Relaxed structures from a DFT study of these cases:
- HfCl4 adsorbed on a full inhibitor layer of acetylacetone (enol) (bound by Hacac → C5H7O2* + ½ H2; 3.3 per nm²) on bare Mo(110)
- HfCl4 adsorbed on a full inhibitor layer of acetylacetone (enol) (bound by Hacac → C5H7O2* + ½ H2; 3.3 per nm²), less one molecule per cell, on bare Mo(110)
- the reaction HfCl4 → HfCl3* + Cl* at a full inhibitor layer of acetylacetone (enol) (bound by Hacac → C5H7O2* + ½ H2; 3.3 per nm²), less one molecule per cell, on bare Mo(110)

They can include metastable forms and reference structures, such as a clean host or a free molecule. Learned potentials proposed many of the starting structures, and made any amorphous part.

A slab (C25Cl4H35HfMo88O10), relaxed in r2SCAN+rVV10 with the first 44 atoms held:
163
Lattice="12.9631 0 0 -6.1003 11.8623 0 0 0 27.5" pbc="T T F"
Mo 6.482 0 6
Mo 9.15 0.539 6
Mo 11.819 1.078 6
Mo 1.525 1.618 6
Mo 4.194 2.157 6
Mo 6.863 2.696 6
Mo 9.532 3.235 6
Mo -0.762 3.774 6
Mo 1.906 4.314 6
Mo 4.575 4.853 6
Mo 7.244 5.392 6
Mo -3.05 5.931 6
Mo -0.381 6.47 6
Mo 2.288 7.01 6
Mo 4.957 7.549 6
Mo 7.625 8.088 6
Mo -2.669 8.627 6
Mo 0 9.166 6
Mo 2.669 9.706 6
Mo 5.338 10.245 6
Mo -4.957 10.784 6
Mo -2.288 11.323 6
Mo 0 0 8.223
Mo 2.669 0.539 8.223
Mo 5.338 1.078 8.223
Mo 8.007 1.618 8.223
Mo 10.676 2.157 8.223
Mo 0.381 2.696 8.223
Mo 3.05 3.235 8.223
Mo 5.719 3.774 8.223
Mo 8.388 4.314 8.223
Mo -1.906 4.853 8.223
Mo 0.763 5.392 8.223
Mo 3.431 5.931 8.223
Mo 6.1 6.47 8.223
Mo 8.769 7.01 8.223
Mo -1.525 7.549 8.223
Mo 1.144 8.088 8.223
Mo 3.813 8.627 8.223
Mo 6.482 9.166 8.223
Mo -3.813 9.706 8.223
Mo -1.144 10.245 8.223
Mo 1.525 10.784 8.223
Mo 4.194 11.323 8.223
Mo 9.147 0.517 10.415
Mo 11.808 1.067 10.423
Mo 6.868 2.675 10.413
Mo 9.524 3.274 10.443
Mo -0.75 3.769 10.433
Mo 1.895 4.331 10.377
Mo 7.255 5.388 10.443
Mo 7.653 8.074 10.389
Mo -2.689 8.658 10.407
Mo 1.543 1.6 10.465
Mo 4.209 2.144 10.5
Mo 4.584 4.853 10.508
Mo -3.03 5.949 10.472
Mo -0.38 6.49 10.483
Mo 2.282 7.03 10.515
Mo 4.96 7.542 10.455
Mo -0.009 9.177 10.495
Mo 2.671 9.697 10.52
Mo 5.355 10.232 10.457
Mo -4.958 10.797 10.506
Mo -2.294 11.318 10.452
Mo 0.39 11.85 10.472
Mo 12.884 0.097 12.612
Mo 5.25 1.106 12.604
Mo 8.049 1.634 12.628
Mo 10.686 2.136 12.561
Mo 0.395 2.789 12.569
Mo 2.904 3.242 12.64
Mo 8.377 4.302 12.613
Mo 3.524 5.828 12.622
Mo 6.168 6.538 12.645
Mo 8.823 6.946 12.603
Mo -1.584 7.692 12.631
Mo 6.477 9.05 12.588
Mo 1.492 10.842 12.634
Mo 5.909 3.759 12.734
Mo 0.772 5.433 12.652
Mo 1.143 8.053 12.736
Mo 3.819 8.666 12.671
Mo -3.833 9.771 12.658
Mo -1.157 10.287 12.655
Mo 4.177 11.316 12.667
Mo 2.583 0.57 12.772
Mo -1.685 4.847 12.761
O 8.772 0.055 14.148
O 9.686 5.452 14.077
O 5.214 2.425 14.24
O -1.386 3.183 14.152
O 4.872 6.371 14.242
O 5.641 11.228 14.214
O 1.234 0.318 14.338
O 0.817 6.531 14.34
O 0.307 10.113 14.313
O 2.568 8.494 14.413
C 7.568 9.78 14.419
C 3.783 4.292 14.505
C 5.131 4.987 14.517
C 9.294 2.403 14.562
C 3.901 2.828 14.589
C -0.468 5.936 14.604
C -2.915 6.754 14.554
C 6.058 9.947 14.552
C 8.359 1.283 14.717
C 10.738 2.178 14.689
C -1.476 7.026 14.688
C -4.483 10.91 14.74
H 8.881 3.336 14.971
H 7.849 8.928 15.026
H 3.042 4.716 15.194
H 8.117 7.066 15.513
H -1.257 7.757 15.472
H 6.544 0.618 15.63
C 0.252 9.827 15.588
H -1.845 9.905 15.637
H 3.639 1.07 15.719
H -0.605 1.243 15.73
H 0.379 4.276 15.735
C 9.187 7.114 15.729
C 2.301 8.418 15.687
C 3.42 2.13 15.821
C 5.9 4.862 15.817
H 6.86 5.378 15.753
C 7.457 1.147 15.894
C 11.313 1.512 15.893
C -0.335 5.094 15.86
C 5.482 9.502 15.864
H 4.402 9.655 15.871
H 2.346 2.247 15.965
H 6.092 3.816 16.046
H 3.99 7.159 16.035
H 5.698 8.45 16.046
H 10.753 0.611 16.139
H -1.299 4.665 16.141
H -3.515 8.092 16.125
C -4.108 10.92 16.208
H 7.182 2.134 16.263
C 1.222 9.094 16.251
C -1.006 10.239 16.257
H -1.076 11.33 16.297
H 9.395 6.354 16.507
C 3.085 7.476 16.541
H -3.266 11.553 16.453
H 5.322 5.299 16.643
H -3.911 9.92 16.588
H 7.967 0.606 16.701
H 11.25 2.205 16.742
H 3.95 2.508 16.707
H 0.004 5.747 16.674
H 2.467 6.587 16.715
H 5.908 10.095 16.683
H -4.977 11.312 16.752
H 1.052 8.924 17.307
H -1.102 9.835 17.264
H 3.319 7.914 17.513
Cl 9.062 4.047 17.989
Cl 7.259 7.425 18.519
Cl -1.863 7.239 18.8
Hf 9.091 6.113 19.033
Cl 8.901 5.658 21.279

A slab (C25Cl4H35HfMo88O10), relaxed in r2SCAN+rVV10 with the first 44 atoms held:
163
Lattice="12.9631 0 0 -6.1003 11.8623 0 0 0 27.5" pbc="T T F"
Mo 6.482 0 6
Mo 9.15 0.539 6
Mo 11.819 1.078 6
Mo 1.525 1.618 6
Mo 4.194 2.157 6
Mo 6.863 2.696 6
Mo 9.532 3.235 6
Mo -0.762 3.774 6
Mo 1.906 4.314 6
Mo 4.575 4.853 6
Mo 7.244 5.392 6
Mo -3.05 5.931 6
Mo -0.381 6.47 6
Mo 2.288 7.01 6
Mo 4.957 7.549 6
Mo 7.625 8.088 6
Mo -2.669 8.627 6
Mo 0 9.166 6
Mo 2.669 9.706 6
Mo 5.338 10.245 6
Mo -4.957 10.784 6
Mo -2.288 11.323 6
Mo 0 0 8.223
Mo 2.669 0.539 8.223
Mo 5.338 1.078 8.223
Mo 8.007 1.618 8.223
Mo 10.676 2.157 8.223
Mo 0.381 2.696 8.223
Mo 3.05 3.235 8.223
Mo 5.719 3.774 8.223
Mo 8.388 4.314 8.223
Mo -1.906 4.853 8.223
Mo 0.763 5.392 8.223
Mo 3.431 5.931 8.223
Mo 6.1 6.47 8.223
Mo 8.769 7.01 8.223
Mo -1.525 7.549 8.223
Mo 1.144 8.088 8.223
Mo 3.813 8.627 8.223
Mo 6.482 9.166 8.223
Mo -3.813 9.706 8.223
Mo -1.144 10.245 8.223
Mo 1.525 10.784 8.223
Mo 4.194 11.323 8.223
Mo 9.146 0.518 10.415
Mo 11.808 1.068 10.422
Mo 6.868 2.675 10.413
Mo 9.523 3.274 10.442
Mo -0.75 3.768 10.433
Mo 1.895 4.33 10.378
Mo 7.255 5.388 10.446
Mo 7.654 8.076 10.386
Mo -2.689 8.658 10.408
Mo 1.543 1.599 10.465
Mo 4.209 2.144 10.5
Mo 4.584 4.853 10.509
Mo -3.03 5.948 10.472
Mo -0.38 6.49 10.483
Mo 2.283 7.029 10.516
Mo 4.96 7.542 10.455
Mo -0.009 9.178 10.494
Mo 2.671 9.697 10.52
Mo 5.355 10.232 10.458
Mo -4.958 10.797 10.507
Mo -2.294 11.318 10.452
Mo 0.39 11.849 10.471
Mo 12.887 0.096 12.613
Mo 5.252 1.101 12.604
Mo 8.048 1.634 12.628
Mo 10.686 2.134 12.56
Mo 0.394 2.788 12.569
Mo 2.903 3.24 12.639
Mo 8.375 4.299 12.614
Mo 3.525 5.825 12.623
Mo 6.172 6.546 12.644
Mo 8.826 6.943 12.605
Mo -1.581 7.691 12.629
Mo 6.478 9.047 12.59
Mo 1.494 10.843 12.632
Mo 5.909 3.757 12.739
Mo 0.774 5.433 12.653
Mo 1.141 8.052 12.737
Mo 3.818 8.665 12.671
Mo -3.832 9.769 12.657
Mo -1.156 10.289 12.657
Mo 4.179 11.319 12.667
Mo 2.584 0.572 12.771
Mo -1.684 4.848 12.76
O 8.774 0.053 14.149
O -1.384 3.183 14.149
O 9.684 5.454 14.075
O 5.212 2.417 14.242
O 4.876 6.361 14.24
O 5.643 11.227 14.213
O 1.238 0.311 14.339
O 0.817 6.53 14.341
O 0.31 10.108 14.31
O 2.569 8.492 14.412
C 7.567 9.775 14.421
C 3.783 4.285 14.507
C 5.131 4.976 14.518
C 9.296 2.401 14.561
C 3.899 2.82 14.589
C -0.468 5.934 14.604
C -2.914 6.755 14.554
C 6.056 9.945 14.551
C 8.362 1.282 14.717
C 10.74 2.178 14.688
C -1.475 7.026 14.687
C -4.484 10.903 14.746
H 8.884 3.335 14.971
H 7.845 8.921 15.026
H 3.041 4.708 15.197
H 8.12 7.06 15.52
H -1.255 7.756 15.472
H 6.549 0.617 15.635
C 0.255 9.828 15.586
H -1.843 9.884 15.647
H 3.623 1.06 15.712
H -0.602 1.245 15.73
H 0.378 4.274 15.735
C 9.19 7.113 15.731
C 2.302 8.417 15.686
C 3.415 2.121 15.819
C 5.901 4.855 15.818
H 6.864 5.365 15.751
C 7.462 1.146 15.895
C 11.316 1.513 15.892
C -0.336 5.092 15.859
C 5.48 9.502 15.863
H 4.399 9.655 15.869
H 2.343 2.248 15.966
H 3.989 7.156 16.034
H 5.696 8.451 16.047
H 10.757 0.612 16.139
H 6.086 3.809 16.055
H -1.3 4.664 16.14
H -3.515 8.093 16.124
C -4.111 10.912 16.214
H 7.189 2.133 16.265
C 1.224 9.094 16.25
C -1.003 10.244 16.252
H -1.085 11.335 16.26
H 9.405 6.355 16.51
C 3.084 7.472 16.539
H -3.265 11.54 16.461
H 5.326 5.301 16.642
H -3.921 9.911 16.595
H 7.974 0.605 16.702
H 11.251 2.207 16.74
H 3.951 2.489 16.705
H 0.002 5.745 16.674
H 2.466 6.583 16.71
H 5.905 10.097 16.681
H -4.978 11.311 16.756
H 1.054 8.927 17.307
H -1.089 9.867 17.27
H 3.318 7.908 17.512
Cl 9.051 4.066 18
Cl 7.29 7.477 18.514
Cl -1.84 7.24 18.796
Hf 9.102 6.138 19.032
Cl 8.905 5.695 21.279

A slab (C25Cl4H35HfMo88O10), relaxed in r2SCAN+rVV10 with the first 44 atoms held:
163
Lattice="12.9631 0 0 -6.1003 11.8623 0 0 0 27.5" pbc="T T F"
Mo 6.482 0 6
Mo 9.15 0.539 6
Mo 11.819 1.078 6
Mo 1.525 1.618 6
Mo 4.194 2.157 6
Mo 6.863 2.696 6
Mo 9.532 3.235 6
Mo -0.762 3.774 6
Mo 1.906 4.314 6
Mo 4.575 4.853 6
Mo 7.244 5.392 6
Mo -3.05 5.931 6
Mo -0.381 6.47 6
Mo 2.288 7.01 6
Mo 4.957 7.549 6
Mo 7.625 8.088 6
Mo -2.669 8.627 6
Mo 0 9.166 6
Mo 2.669 9.706 6
Mo 5.338 10.245 6
Mo -4.957 10.784 6
Mo -2.288 11.323 6
Mo 0 0 8.223
Mo 2.669 0.539 8.223
Mo 5.338 1.078 8.223
Mo 8.007 1.618 8.223
Mo 10.676 2.157 8.223
Mo 0.381 2.696 8.223
Mo 3.05 3.235 8.223
Mo 5.719 3.774 8.223
Mo 8.388 4.314 8.223
Mo -1.906 4.853 8.223
Mo 0.763 5.392 8.223
Mo 3.431 5.931 8.223
Mo 6.1 6.47 8.223
Mo 8.769 7.01 8.223
Mo -1.525 7.549 8.223
Mo 1.144 8.088 8.223
Mo 3.813 8.627 8.223
Mo 6.482 9.166 8.223
Mo -3.813 9.706 8.223
Mo -1.144 10.245 8.223
Mo 1.525 10.784 8.223
Mo 4.194 11.323 8.223
Mo 9.152 0.518 10.428
Mo 11.81 1.07 10.419
Mo 1.524 1.605 10.437
Mo 6.868 2.675 10.427
Mo 9.528 3.279 10.446
Mo -0.765 3.76 10.436
Mo 1.909 4.331 10.358
Mo 7.253 5.379 10.439
Mo 7.647 8.046 10.433
Mo -2.676 8.654 10.418
Mo 5.342 10.234 10.443
Mo 4.225 2.158 10.451
Mo 4.604 4.859 10.495
Mo -3.011 5.957 10.48
Mo -0.397 6.494 10.463
Mo 2.296 7.04 10.509
Mo 4.94 7.536 10.478
Mo -0.007 9.195 10.482
Mo 2.674 9.706 10.528
Mo -4.973 10.783 10.489
Mo -2.312 11.309 10.469
Mo 0.396 11.854 10.485
Mo 0.7 5.371 12.526
Mo 8.822 7.054 12.51
Mo 6.418 9.063 12.527
Mo 12.909 0.096 12.649
Mo 2.66 0.607 12.596
Mo 5.235 1.117 12.589
Mo 8.072 1.641 12.625
Mo 10.716 2.159 12.555
Mo 0.39 2.769 12.598
Mo 2.931 3.22 12.583
Mo 8.349 4.31 12.566
Mo 5.82 3.737 12.691
Mo 3.443 5.909 12.679
Mo -1.467 7.595 12.679
Mo 1.137 8.085 12.745
Mo 3.866 8.734 12.713
Mo -1.154 10.271 12.661
Mo 1.485 10.84 12.679
Mo 4.202 11.324 12.687
Mo 6.078 6.335 12.801
Mo -3.849 9.714 12.779
Mo -1.894 4.915 12.879
O 1.759 6.36 14.015
O -1.342 3.232 14.133
O -4.657 11.685 14.093
O 8.787 0.09 14.161
O 5.692 11.242 14.248
O 5.251 2.398 14.266
O 4.704 6.41 14.341
C 3.78 4.233 14.447
O 2.466 8.802 14.427
O 0.17 10.436 14.43
C 9.372 2.418 14.534
C 7.398 9.494 14.495
C 3.93 2.781 14.555
C 5.05 5.046 14.614
C 0.524 5.943 14.611
C 5.95 9.911 14.565
C 8.411 1.337 14.713
C 10.81 2.195 14.679
Cl 8.024 6.043 14.682
C -0.3 7.172 14.689
C -1.743 7.011 14.773
C -4.464 10.447 14.77
H 8.968 3.37 14.894
H 2.995 4.624 15.095
O -2.178 5.661 15.074
H 7.516 8.6 15.105
H 0.085 7.948 15.349
H -2.146 9.032 15.301
H 1.182 4.079 15.433
H 3.287 0.991 15.53
H 6.54 0.831 15.598
H -3.507 8.024 15.561
C -2.417 8.037 15.649
H -0.514 1.263 15.691
C 3.339 2.058 15.728
C 2.275 8.789 15.719
C 0.303 10.314 15.716
C 0.657 4.98 15.752
C 7.478 1.298 15.865
C 11.416 1.558 15.881
H 2.323 2.397 15.929
C 5.308 9.548 15.872
H 4.272 9.881 15.898
C 5.594 4.913 16.026
H 3.69 7.203 16.015
H -1.393 11.55 15.993
H 6.251 4.051 16.13
H -0.332 4.672 16.076
H 5.37 8.479 16.053
H 10.851 0.675 16.176
H 7.254 2.314 16.175
C -4.177 10.668 16.23
H 6.132 5.805 16.339
C 1.336 9.612 16.326
H -3.252 11.2 16.416
H 3.953 2.222 16.625
H 1.172 5.414 16.616
C 2.961 7.774 16.578
C -0.757 10.901 16.588
H 7.935 0.774 16.715
H 11.396 2.276 16.71
H 4.752 4.779 16.716
H -2.111 7.999 16.714
H 5.84 10.063 16.682
H -4.992 11.27 16.652
Hf 9.736 5.85 16.8
H -4.157 9.726 16.776
H 2.195 7.09 16.958
H -1.366 10.128 17.058
H 3.429 8.235 17.45
H 1.282 9.551 17.407
H -0.302 11.482 17.392
Cl 9.03 3.771 17.544
Cl 8.13 7.252 17.863
Cl -1.44 6.073 18.312

A slab (C25Cl4H35HfMo88O10), relaxed in r2SCAN+rVV10 with the first 44 atoms held:
163
Lattice="12.9631 0 0 -6.1003 11.8623 0 0 0 27.5" pbc="T T F"
Mo 6.482 0 6
Mo 9.15 0.539 6
Mo 11.819 1.078 6
Mo 1.525 1.618 6
Mo 4.194 2.157 6
Mo 6.863 2.696 6
Mo 9.532 3.235 6
Mo -0.762 3.774 6
Mo 1.906 4.314 6
Mo 4.575 4.853 6
Mo 7.244 5.392 6
Mo -3.05 5.931 6
Mo -0.381 6.47 6
Mo 2.288 7.01 6
Mo 4.957 7.549 6
Mo 7.625 8.088 6
Mo -2.669 8.627 6
Mo 0 9.166 6
Mo 2.669 9.706 6
Mo 5.338 10.245 6
Mo -4.957 10.784 6
Mo -2.288 11.323 6
Mo 0 0 8.223
Mo 2.669 0.539 8.223
Mo 5.338 1.078 8.223
Mo 8.007 1.618 8.223
Mo 10.676 2.157 8.223
Mo 0.381 2.696 8.223
Mo 3.05 3.235 8.223
Mo 5.719 3.774 8.223
Mo 8.388 4.314 8.223
Mo -1.906 4.853 8.223
Mo 0.763 5.392 8.223
Mo 3.431 5.931 8.223
Mo 6.1 6.47 8.223
Mo 8.769 7.01 8.223
Mo -1.525 7.549 8.223
Mo 1.144 8.088 8.223
Mo 3.813 8.627 8.223
Mo 6.482 9.166 8.223
Mo -3.813 9.706 8.223
Mo -1.144 10.245 8.223
Mo 1.525 10.784 8.223
Mo 4.194 11.323 8.223
Mo 9.156 0.518 10.443
Mo 4.222 2.165 10.441
Mo 6.862 2.677 10.373
Mo -0.759 3.757 10.44
Mo 1.887 4.306 10.397
Mo 7.676 8.072 10.415
Mo -2.691 8.641 10.442
Mo -0.004 9.176 10.441
Mo 11.795 1.087 10.477
Mo 1.517 1.592 10.459
Mo 9.52 3.246 10.466
Mo 4.563 4.864 10.497
Mo 7.256 5.411 10.47
Mo -3.013 5.923 10.485
Mo -0.382 6.454 10.458
Mo 2.279 7.022 10.497
Mo 4.947 7.545 10.467
Mo 2.687 9.71 10.497
Mo 5.358 10.248 10.453
Mo -4.974 10.791 10.489
Mo -2.32 11.302 10.454
Mo 0.394 11.85 10.467
Mo 2.716 0.619 12.598
Mo 5.269 1.098 12.558
Mo 8.047 1.617 12.635
Mo 10.678 2.23 12.635
Mo 0.372 2.749 12.647
Mo 2.936 3.239 12.607
Mo 8.293 4.27 12.575
Mo 0.739 5.398 12.598
Mo -1.545 7.682 12.582
Mo 1.162 8.071 12.599
Mo 3.806 8.657 12.649
Mo 6.45 9.026 12.568
Mo -1.154 10.239 12.63
Mo 1.464 10.798 12.623
Mo 12.872 0.083 12.704
Mo 5.861 3.732 12.699
Mo 3.45 5.821 12.654
Mo 6.101 6.528 12.657
Mo 4.222 11.283 12.704
Mo -1.932 4.806 12.767
Mo 8.884 7.036 12.772
Mo -3.866 9.732 12.808
O 8.757 0.045 14.021
O 0.046 6.826 13.99
O -4.6 11.554 14.027
O 9.388 5.182 14.12
O 5.376 2.332 14.207
O 4.846 6.175 14.263
O 0.264 10.115 14.328
O 5.678 11.203 14.342
O 2.461 8.278 14.364
C 3.802 4.042 14.542
C 5.116 4.797 14.549
C -1.158 6.08 14.484
C 4.039 2.591 14.556
C -2.314 7.069 14.585
C 7.394 9.456 14.58
C 5.974 9.865 14.608
C 8.459 1.297 14.728
C 9.338 6.45 14.792
C -4.43 10.368 14.811
H 9.681 3.101 15.006
H 7.522 8.54 15.148
C 9.68 2.025 15.17
Cl 0.436 2.464 15.211
H -2.142 7.925 15.246
H 3.048 4.38 15.259
H 6.523 0.59 15.355
H 3.91 0.678 15.435
C 2.182 8.227 15.636
C 0.198 9.746 15.576
H -1.872 10.104 15.611
C 3.648 1.703 15.697
H 6.969 4.589 15.696
H 5.311 8.189 15.739
C 5.201 9.271 15.75
H 4.144 9.519 15.688
C 7.407 1.061 15.777
C 5.892 4.632 15.846
H 0.17 5.027 15.806
H 2.592 1.752 15.93
C -0.788 5.558 15.854
H 3.76 6.828 15.982
H 7.604 6.503 16.102
C 8.69 6.48 16.142
H 7.102 2.022 16.191
H -1.587 4.896 16.204
C 1.14 8.951 16.207
C 10.374 1.642 16.294
H 5.593 3.711 16.344
C -1.028 10.163 16.301
C -4.169 10.639 16.265
H 3.642 11.455 16.332
H 5.657 5.46 16.524
C 2.909 7.255 16.499
H -3.346 11.318 16.451
H 7.785 0.437 16.594
H 4.212 1.987 16.595
H -0.689 6.381 16.571
H -0.941 11.206 16.623
H 8.994 5.612 16.74
H 9.031 7.37 16.673
H 5.581 9.648 16.707
H -5.068 11.089 16.703
H 2.223 6.441 16.756
H -3.978 9.701 16.79
C 10.329 0.294 16.913
O 11.113 2.499 16.949
H 5.251 11.787 17.004
H -1.223 9.548 17.179
H 0.963 8.759 17.258
H 3.221 7.708 17.442
Hf -0.079 3.09 17.609
Cl 2.112 4.069 17.742
H 9.929 0.376 17.928
Cl 0.425 1.155 18.806
Cl -1.064 4.588 19.129

A slab (C25Cl4H35HfMo88O10), relaxed in r2SCAN+rVV10 with the first 44 atoms held:
163
Lattice="12.9631 0 0 -6.1003 11.8623 0 0 0 27.5" pbc="T T F"
Mo 6.482 0 6
Mo 9.15 0.539 6
Mo 11.819 1.078 6
Mo 1.525 1.618 6
Mo 4.194 2.157 6
Mo 6.863 2.696 6
Mo 9.532 3.235 6
Mo -0.762 3.774 6
Mo 1.906 4.314 6
Mo 4.575 4.853 6
Mo 7.244 5.392 6
Mo -3.05 5.931 6
Mo -0.381 6.47 6
Mo 2.288 7.01 6
Mo 4.957 7.549 6
Mo 7.625 8.088 6
Mo -2.669 8.627 6
Mo 0 9.166 6
Mo 2.669 9.706 6
Mo 5.338 10.245 6
Mo -4.957 10.784 6
Mo -2.288 11.323 6
Mo 0 0 8.223
Mo 2.669 0.539 8.223
Mo 5.338 1.078 8.223
Mo 8.007 1.618 8.223
Mo 10.676 2.157 8.223
Mo 0.381 2.696 8.223
Mo 3.05 3.235 8.223
Mo 5.719 3.774 8.223
Mo 8.388 4.314 8.223
Mo -1.906 4.853 8.223
Mo 0.763 5.392 8.223
Mo 3.431 5.931 8.223
Mo 6.1 6.47 8.223
Mo 8.769 7.01 8.223
Mo -1.525 7.549 8.223
Mo 1.144 8.088 8.223
Mo 3.813 8.627 8.223
Mo 6.482 9.166 8.223
Mo -3.813 9.706 8.223
Mo -1.144 10.245 8.223
Mo 1.525 10.784 8.223
Mo 4.194 11.323 8.223
Mo 6.486 0 10.449
Mo 6.856 2.672 10.393
Mo 9.527 3.248 10.449
Mo -0.749 3.776 10.436
Mo 1.898 4.326 10.438
Mo -3.022 5.925 10.449
Mo 7.651 8.067 10.366
Mo -2.684 8.631 10.387
Mo 0.016 9.188 10.446
Mo -2.278 11.309 10.431
Mo 9.155 0.532 10.472
Mo 11.776 1.061 10.457
Mo 1.549 1.593 10.465
Mo 4.208 2.163 10.491
Mo 4.56 4.847 10.537
Mo 7.262 5.396 10.458
Mo -0.356 6.481 10.462
Mo 4.948 7.537 10.481
Mo 2.656 9.7 10.513
Mo 5.364 10.235 10.452
Mo -4.964 10.793 10.488
Mo 2.265 6.983 10.557
Mo 0.304 2.648 12.479
Mo -1.559 7.707 12.479
Mo 5.263 1.09 12.585
Mo 8.093 1.606 12.616
Mo 8.338 4.296 12.568
Mo 6.189 6.579 12.623
Mo 3.786 8.696 12.621
Mo 6.52 9.067 12.606
Mo -3.836 9.737 12.584
Mo -1.128 10.293 12.572
Mo 1.511 10.862 12.609
Mo 12.914 0.092 12.693
Mo 2.624 0.547 12.692
Mo 10.668 2.222 12.65
Mo 5.909 3.71 12.715
Mo -1.856 4.88 12.682
Mo 3.558 5.823 12.73
Mo 8.814 6.986 12.696
Mo 2.943 3.295 12.754
Mo 0.684 5.429 12.817
Mo 1.004 8.063 12.813
Mo 4.224 11.175 12.752
O 9.502 5.35 14.071
O 8.894 0.113 14.19
O 5.394 2.304 14.271
O 5.063 6.236 14.281
O 2.716 7.887 14.332
O 0.637 9.77 14.259
O 5.741 11.161 14.33
O 1.42 0.259 14.367
O 0.419 6.668 14.44
C 9.137 1.5 14.544
Cl 1.174 3.497 14.55
C -1.96 7.107 14.541
C 7.714 9.743 14.527
C 4.006 4.177 14.587
C 5.343 4.859 14.555
C -0.873 6.073 14.61
C 6.25 9.894 14.623
C -4.23 10.814 14.56
C 4.106 2.71 14.659
H 10.928 2.84 14.661
C -3.351 6.639 14.707
C 10.534 1.83 14.96
H 8.034 8.871 15.083
H -1.734 7.982 15.168
H 7.113 1.882 15.282
H 3.32 4.599 15.323
H -2.337 11.262 15.439
C 0.923 9.912 15.543
C 8.152 2 15.58
C 2.518 8.005 15.625
H -0.04 11.803 15.592
H 8.338 3.062 15.739
H 7.176 4.969 15.706
H 5.778 8.119 15.717
C -3.22 10.672 15.666
C 6.13 4.71 15.839
C 5.599 9.192 15.782
H 4.521 9.359 15.763
H -2.912 9.629 15.751
H 2.614 1.71 15.91
C 3.659 2.022 15.929
C -0.929 5.344 15.946
H -1.829 4.729 16.014
H 7.836 6.81 15.951
C 8.92 6.764 16.035
H 4.267 1.135 16.08
C 11.091 1.342 16.092
H -0.062 4.72 16.124
H 6.082 3.681 16.19
H 4.071 6.664 16.197
C 1.757 9.026 16.193
C 0.217 10.994 16.278
H 2.426 6.071 16.424
H 3.673 11.54 16.405
H 8.31 1.481 16.532
C 3.073 6.953 16.511
H -3.706 7.68 16.523
O -0.752 1.902 16.605
H 5.706 5.356 16.619
H -3.633 10.997 16.629
H 9.182 5.932 16.701
H -0.974 6.097 16.745
H 5.992 9.551 16.742
H -0.709 10.616 16.723
H 3.811 2.685 16.786
C 10.54 0.244 16.93
H 0.837 11.386 17.084
H 5.248 11.429 17.207
H 1.79 9.102 17.274
H 3.068 7.267 17.554
H 10.123 0.657 17.856
Hf 0.202 2.209 18.226
Cl 1.695 3.995 18.225
Cl 1.24 0.238 18.873
Cl 11.523 2.677 19.788
